Relaxed structures from a DFT study of CHNH adsorbed on Si-terminated MnP-type RhSi(011) (axes b < a < c)

They can include metastable forms and reference structures, such as a clean host or a free molecule. Learned potentials proposed many of the starting structures, and made any amorphous part.

A slab (CH2NRh48Si48), relaxed in rev-vdW-DF2 with the first 48 atoms held:
100
Lattice="13.2151 0 0 -5.5688 11.9845 0 0 0 22.5" pbc="T T F"
Si 12.645 1.027 6
Si 5.431 1.414 6
Si 7.949 4.023 6
Si 0.735 4.41 6
Si 3.253 7.019 6
Si 9.255 7.406 6
Si -1.443 10.016 6
Si 4.559 10.403 6
Rh 10.353 0.718 6.726
Rh 1.421 2.201 6.726
Rh 5.657 3.714 6.726
Rh 9.94 5.197 6.726
Rh 0.961 6.71 6.726
Rh 5.244 8.194 6.726
Rh -3.735 9.707 6.726
Rh 0.548 11.19 6.726
Rh 3.475 0.243 6.992
Rh 7.711 1.756 6.992
Rh -1.221 3.239 6.992
Rh 3.015 4.752 6.992
Rh 7.298 6.235 6.992
Rh -1.681 7.748 6.992
Rh 2.602 9.231 6.992
Rh 6.838 10.744 6.992
Si 3.701 2.543 7.718
Si 9.702 2.93 7.718
Si -0.995 5.539 7.718
Si 5.006 5.926 7.718
Si 7.524 8.535 7.718
Si 0.31 8.922 7.718
Si 2.828 11.531 7.718
Si -4.386 11.918 7.718
Si 0.161 2.173 8.795
Si 6.162 2.559 8.795
Si 8.68 5.169 8.795
Si 1.466 5.556 8.795
Si 3.984 8.165 8.795
Si -3.23 8.552 8.795
Si -0.712 11.161 8.795
Si 5.289 11.548 8.795
Rh 6.848 0.35 9.521
Rh 11.084 1.863 9.521
Rh 2.152 3.346 9.521
Rh 6.388 4.859 9.521
Rh -2.544 6.343 9.521
Rh 1.692 7.856 9.521
Rh 5.975 9.339 9.521
Rh -3.004 10.852 9.521
Rh 4.223 1.396 9.734
Rh 8.438 2.92 9.731
Rh -0.471 4.396 9.735
Rh 3.746 5.92 9.734
Rh 8.046 7.39 9.734
Rh -0.955 8.909 9.728
Rh 7.57 11.907 9.737
Rh 3.343 10.377 9.782
Si 9.118 0.723 10.473
Si 1.932 1.08 10.482
Si 4.427 3.707 10.477
Si 10.448 4.082 10.484
Si -0.282 6.712 10.482
Si 5.752 7.079 10.476
Si 8.251 9.699 10.491
Si 1.047 10.068 10.467
Si 2.267 6.795 11.637
Si 4.776 9.471 11.649
Si 5.62 0.46 11.662
Si 11.713 0.801 11.667
Si 0.921 3.452 11.66
Si 7.006 3.798 11.663
Si 9.437 6.462 11.669
Si -2.374 9.775 11.665
Rh 3.33 0.162 12.26
Rh 7.701 1.588 12.268
Rh -1.382 3.17 12.269
Rh 3.008 4.584 12.256
Rh 7.129 6.167 12.261
Rh -1.69 7.563 12.289
Rh 6.843 10.579 12.287
Rh 2.515 9.098 12.388
Rh 0.727 1.166 12.505
Rh 5.013 2.644 12.496
Rh 9.23 4.168 12.502
Rh 0.308 5.627 12.464
Rh 4.538 7.164 12.514
Rh 8.838 8.637 12.511
Rh -0.13 10.12 12.472
Rh 4.132 11.634 12.477
Si 9.937 1.952 13.03
Si 2.716 2.347 13.039
Si 5.231 4.951 13.036
Si -4.137 10.94 13.047
Si -1.991 5.342 13.061
Si 6.542 8.34 13.051
Si 1.817 11.352 13.052
Si 0.484 7.908 13.22
C 2.615 8.519 14.298
N 1.503 7.977 14.755
H 3.458 8.657 14.991
H 1.403 7.639 15.716

A slab (CH2NRh48Si48), relaxed in rev-vdW-DF2 with the first 48 atoms held:
100
Lattice="13.2151 0 0 -5.5688 11.9845 0 0 0 22.5" pbc="T T F"
Si 12.645 1.027 6
Si 5.431 1.414 6
Si 7.949 4.023 6
Si 0.735 4.41 6
Si 3.253 7.019 6
Si 9.255 7.406 6
Si -1.443 10.016 6
Si 4.559 10.403 6
Rh 10.353 0.718 6.726
Rh 1.421 2.201 6.726
Rh 5.657 3.714 6.726
Rh 9.94 5.197 6.726
Rh 0.961 6.71 6.726
Rh 5.244 8.194 6.726
Rh -3.735 9.707 6.726
Rh 0.548 11.19 6.726
Rh 3.475 0.243 6.992
Rh 7.711 1.756 6.992
Rh -1.221 3.239 6.992
Rh 3.015 4.752 6.992
Rh 7.298 6.235 6.992
Rh -1.681 7.748 6.992
Rh 2.602 9.231 6.992
Rh 6.838 10.744 6.992
Si 3.701 2.543 7.718
Si 9.702 2.93 7.718
Si -0.995 5.539 7.718
Si 5.006 5.926 7.718
Si 7.524 8.535 7.718
Si 0.31 8.922 7.718
Si 2.828 11.531 7.718
Si -4.386 11.918 7.718
Si 0.161 2.173 8.795
Si 6.162 2.559 8.795
Si 8.68 5.169 8.795
Si 1.466 5.556 8.795
Si 3.984 8.165 8.795
Si -3.23 8.552 8.795
Si -0.712 11.161 8.795
Si 5.289 11.548 8.795
Rh 6.848 0.35 9.521
Rh 11.084 1.863 9.521
Rh 2.152 3.346 9.521
Rh 6.388 4.859 9.521
Rh -2.544 6.343 9.521
Rh 1.692 7.856 9.521
Rh 5.975 9.339 9.521
Rh -3.004 10.852 9.521
Rh 4.221 1.398 9.735
Rh 8.44 2.918 9.733
Rh -0.471 4.392 9.733
Rh 8.06 7.394 9.717
Rh -0.951 8.912 9.733
Rh 3.348 10.38 9.729
Rh 7.568 11.906 9.728
Rh 3.765 5.953 9.797
Si 5.792 7.092 10.449
Si 9.126 0.704 10.476
Si 1.928 1.082 10.482
Si 4.415 3.705 10.509
Si 10.448 4.077 10.476
Si -0.279 6.698 10.48
Si 8.25 9.698 10.488
Si 1.057 10.07 10.482
Si 5.609 0.46 11.664
Si 11.706 0.781 11.66
Si 0.924 3.453 11.671
Si 6.991 3.779 11.663
Si 9.417 6.443 11.657
Si 2.249 6.741 11.657
Si 4.772 9.421 11.651
Si -2.393 9.78 11.668
Rh 7.099 6.16 12.215
Rh 3.31 0.158 12.264
Rh 7.71 1.568 12.257
Rh -1.389 3.157 12.259
Rh 2.997 4.547 12.328
Rh -1.7 7.564 12.255
Rh 2.435 9.134 12.261
Rh 6.838 10.555 12.256
Rh 0.71 1.151 12.495
Rh 5.016 2.63 12.516
Rh 9.217 4.151 12.487
Rh 0.291 5.622 12.509
Rh 4.427 7.108 12.479
Rh 8.833 8.612 12.498
Rh -0.162 10.147 12.498
Rh 4.144 11.608 12.489
Si 9.936 1.935 13.033
Si -2.01 5.331 13.041
Si 0.515 7.936 13.048
Si 1.845 11.316 13.021
Si 2.7 2.323 13.059
Si 5.256 4.935 13.088
Si -4.167 10.921 13.059
Si 6.576 8.322 13.174
C 4.472 7.732 14.38
N 5.61 8.282 14.74
H 3.662 7.643 15.118
H 5.777 8.665 15.675

A slab (CH2NRh48Si48), relaxed in rev-vdW-DF2 with the first 48 atoms held:
100
Lattice="13.2151 0 0 -5.5688 11.9845 0 0 0 22.5" pbc="T T F"
Si 12.645 1.027 6
Si 5.431 1.414 6
Si 7.949 4.023 6
Si 0.735 4.41 6
Si 3.253 7.019 6
Si 9.255 7.406 6
Si -1.443 10.016 6
Si 4.559 10.403 6
Rh 10.353 0.718 6.726
Rh 1.421 2.201 6.726
Rh 5.657 3.714 6.726
Rh 9.94 5.197 6.726
Rh 0.961 6.71 6.726
Rh 5.244 8.194 6.726
Rh -3.735 9.707 6.726
Rh 0.548 11.19 6.726
Rh 3.475 0.243 6.992
Rh 7.711 1.756 6.992
Rh -1.221 3.239 6.992
Rh 3.015 4.752 6.992
Rh 7.298 6.235 6.992
Rh -1.681 7.748 6.992
Rh 2.602 9.231 6.992
Rh 6.838 10.744 6.992
Si 3.701 2.543 7.718
Si 9.702 2.93 7.718
Si -0.995 5.539 7.718
Si 5.006 5.926 7.718
Si 7.524 8.535 7.718
Si 0.31 8.922 7.718
Si 2.828 11.531 7.718
Si -4.386 11.918 7.718
Si 0.161 2.173 8.795
Si 6.162 2.559 8.795
Si 8.68 5.169 8.795
Si 1.466 5.556 8.795
Si 3.984 8.165 8.795
Si -3.23 8.552 8.795
Si -0.712 11.161 8.795
Si 5.289 11.548 8.795
Rh 6.848 0.35 9.521
Rh 11.084 1.863 9.521
Rh 2.152 3.346 9.521
Rh 6.388 4.859 9.521
Rh -2.544 6.343 9.521
Rh 1.692 7.856 9.521
Rh 5.975 9.339 9.521
Rh -3.004 10.852 9.521
Rh 4.226 1.395 9.735
Rh 8.448 2.925 9.743
Rh -0.468 4.395 9.745
Rh 3.741 5.918 9.731
Rh 8.045 7.386 9.734
Rh -0.949 8.928 9.693
Rh 3.34 10.377 9.749
Rh 7.567 11.91 9.728
Si -0.248 6.72 10.42
Si 9.124 0.709 10.488
Si 1.933 1.074 10.475
Si 4.434 3.706 10.479
Si 10.44 4.088 10.527
Si 5.749 7.078 10.477
Si 8.245 9.698 10.47
Si 1.054 10.055 10.514
Si 0.924 3.402 11.63
Si -2.384 9.781 11.64
Si 5.624 0.445 11.675
Si 11.693 0.805 11.663
Si 7.052 3.799 11.683
Si 9.442 6.434 11.679
Si 2.262 6.803 11.677
Si 4.699 9.45 11.681
Rh -1.696 7.552 12.088
Rh 6.824 10.568 12.246
Rh 3.314 0.163 12.26
Rh 7.72 1.585 12.278
Rh -1.398 3.168 12.26
Rh 3.011 4.56 12.254
Rh 7.136 6.167 12.264
Rh 2.402 9.117 12.321
Rh 0.328 5.558 12.395
Rh 0.713 1.159 12.497
Rh 5.027 2.634 12.491
Rh 4.522 7.152 12.488
Rh 8.83 8.626 12.481
Rh -0.177 10.136 12.518
Rh 4.138 11.635 12.508
Rh 9.28 4.217 12.6
Si 2.723 2.334 13.039
Si 5.241 4.943 13.02
Si 6.519 8.34 13.031
Si -4.155 10.926 13.029
Si 9.947 1.964 13.086
Si 1.831 11.31 13.067
Si -1.942 5.456 13.261
Si 0.386 7.893 13.262
C 0.357 6.408 14.444
N -0.776 5.644 14.688
H 1.223 6.149 15.068
H -0.664 4.908 15.395

A slab (CH2NRh48Si48), relaxed in rev-vdW-DF2 with the first 48 atoms held:
100
Lattice="13.2151 0 0 -5.5688 11.9845 0 0 0 22.5" pbc="T T F"
Si 12.645 1.027 6
Si 5.431 1.414 6
Si 7.949 4.023 6
Si 0.735 4.41 6
Si 3.253 7.019 6
Si 9.255 7.406 6
Si -1.443 10.016 6
Si 4.559 10.403 6
Rh 10.353 0.718 6.726
Rh 1.421 2.201 6.726
Rh 5.657 3.714 6.726
Rh 9.94 5.197 6.726
Rh 0.961 6.71 6.726
Rh 5.244 8.194 6.726
Rh -3.735 9.707 6.726
Rh 0.548 11.19 6.726
Rh 3.475 0.243 6.992
Rh 7.711 1.756 6.992
Rh -1.221 3.239 6.992
Rh 3.015 4.752 6.992
Rh 7.298 6.235 6.992
Rh -1.681 7.748 6.992
Rh 2.602 9.231 6.992
Rh 6.838 10.744 6.992
Si 3.701 2.543 7.718
Si 9.702 2.93 7.718
Si -0.995 5.539 7.718
Si 5.006 5.926 7.718
Si 7.524 8.535 7.718
Si 0.31 8.922 7.718
Si 2.828 11.531 7.718
Si -4.386 11.918 7.718
Si 0.161 2.173 8.795
Si 6.162 2.559 8.795
Si 8.68 5.169 8.795
Si 1.466 5.556 8.795
Si 3.984 8.165 8.795
Si -3.23 8.552 8.795
Si -0.712 11.161 8.795
Si 5.289 11.548 8.795
Rh 6.848 0.35 9.521
Rh 11.084 1.863 9.521
Rh 2.152 3.346 9.521
Rh 6.388 4.859 9.521
Rh -2.544 6.343 9.521
Rh 1.692 7.856 9.521
Rh 5.975 9.339 9.521
Rh -3.004 10.852 9.521
Rh 4.224 1.394 9.729
Rh 8.439 2.918 9.739
Rh -0.468 4.406 9.748
Rh 3.744 5.916 9.734
Rh 8.048 7.388 9.733
Rh 7.569 11.909 9.734
Rh -0.944 8.939 9.759
Rh 3.361 10.384 9.758
Si 1.085 10.092 10.437
Si 9.107 0.725 10.487
Si 1.929 1.083 10.482
Si 4.431 3.7 10.482
Si 10.45 4.079 10.488
Si -0.287 6.708 10.495
Si 5.759 7.073 10.47
Si 8.241 9.698 10.481
Si 2.281 6.778 11.643
Si 5.647 0.442 11.675
Si 11.704 0.807 11.67
Si 0.918 3.459 11.668
Si 7.007 3.783 11.669
Si 9.432 6.448 11.67
Si 4.746 9.45 11.651
Si -2.432 9.752 11.657
Rh 3.32 0.154 12.245
Rh 2.442 9.133 12.21
Rh 7.697 1.577 12.296
Rh -1.377 3.173 12.28
Rh 3.011 4.573 12.262
Rh 7.129 6.156 12.264
Rh -1.71 7.54 12.29
Rh 6.826 10.575 12.266
Rh -0.199 10.088 12.388
Rh 0.72 1.165 12.505
Rh 5.015 2.63 12.501
Rh 9.229 4.153 12.5
Rh 0.33 5.65 12.517
Rh 4.526 7.153 12.472
Rh 8.813 8.629 12.506
Rh 4.13 11.616 12.472
Si 2.716 2.336 13.035
Si 5.234 4.939 13.041
Si 6.517 8.332 13.04
Si -4.16 10.94 13.047
Si 9.934 1.939 13.056
Si -2.002 5.333 13.072
Si 0.473 7.918 13.187
Si 1.857 11.363 13.216
N 1.521 8.883 14.271
C 0.861 10.225 14.288
H 2.149 8.626 15.04
H 0.19 10.416 15.134

A slab (CH2NRh48Si48), relaxed in rev-vdW-DF2 with the first 48 atoms held:
100
Lattice="13.2151 0 0 -5.5688 11.9845 0 0 0 22.5" pbc="T T F"
Si 12.645 1.027 6
Si 5.431 1.414 6
Si 7.949 4.023 6
Si 0.735 4.41 6
Si 3.253 7.019 6
Si 9.255 7.406 6
Si -1.443 10.016 6
Si 4.559 10.403 6
Rh 10.353 0.718 6.726
Rh 1.421 2.201 6.726
Rh 5.657 3.714 6.726
Rh 9.94 5.197 6.726
Rh 0.961 6.71 6.726
Rh 5.244 8.194 6.726
Rh -3.735 9.707 6.726
Rh 0.548 11.19 6.726
Rh 3.475 0.243 6.992
Rh 7.711 1.756 6.992
Rh -1.221 3.239 6.992
Rh 3.015 4.752 6.992
Rh 7.298 6.235 6.992
Rh -1.681 7.748 6.992
Rh 2.602 9.231 6.992
Rh 6.838 10.744 6.992
Si 3.701 2.543 7.718
Si 9.702 2.93 7.718
Si -0.995 5.539 7.718
Si 5.006 5.926 7.718
Si 7.524 8.535 7.718
Si 0.31 8.922 7.718
Si 2.828 11.531 7.718
Si -4.386 11.918 7.718
Si 0.161 2.173 8.795
Si 6.162 2.559 8.795
Si 8.68 5.169 8.795
Si 1.466 5.556 8.795
Si 3.984 8.165 8.795
Si -3.23 8.552 8.795
Si -0.712 11.161 8.795
Si 5.289 11.548 8.795
Rh 6.848 0.35 9.521
Rh 11.084 1.863 9.521
Rh 2.152 3.346 9.521
Rh 6.388 4.859 9.521
Rh -2.544 6.343 9.521
Rh 1.692 7.856 9.521
Rh 5.975 9.339 9.521
Rh -3.004 10.852 9.521
Rh 4.228 1.395 9.728
Rh 8.439 2.916 9.743
Rh -0.469 4.402 9.745
Rh 3.742 5.918 9.732
Rh 8.046 7.385 9.729
Rh -0.964 8.902 9.711
Rh 3.359 10.385 9.717
Rh 7.567 11.908 9.733
Si 1.067 10.085 10.417
Si 9.098 0.717 10.478
Si 1.929 1.087 10.476
Si 4.433 3.702 10.475
Si 10.449 4.079 10.491
Si -0.262 6.708 10.501
Si 5.752 7.069 10.476
Si 8.24 9.694 10.485
Si 4.767 9.442 11.633
Si -2.437 9.752 11.639
Si 5.658 0.418 11.716
Si 11.709 0.803 11.669
Si 0.912 3.478 11.676
Si 7.023 3.756 11.677
Si 9.438 6.449 11.669
Si 2.279 6.804 11.691
Rh 3.312 0.156 12.233
Rh 3.017 4.578 12.248
Rh 2.465 9.152 12.178
Rh 7.702 1.535 12.303
Rh -1.381 3.168 12.278
Rh 7.136 6.148 12.255
Rh -1.682 7.552 12.253
Rh -0.217 10.125 12.312
Rh 6.836 10.573 12.272
Rh 4.142 11.611 12.431
Rh 0.721 1.17 12.502
Rh 5.02 2.621 12.489
Rh 9.24 4.156 12.511
Rh 0.334 5.67 12.529
Rh 4.539 7.155 12.494
Rh 8.824 8.627 12.51
Si 2.719 2.341 13.018
Si 5.241 4.934 13.028
Si 6.526 8.328 13.043
Si -4.153 10.942 13.047
Si 9.928 1.924 13.061
Si -1.982 5.347 13.068
Si 0.52 8.01 13.241
Si 1.816 11.199 13.291
C 2.225 9.582 14.305
N 1.222 8.659 14.719
H 3.135 9.571 14.919
H 1.229 8.321 15.681
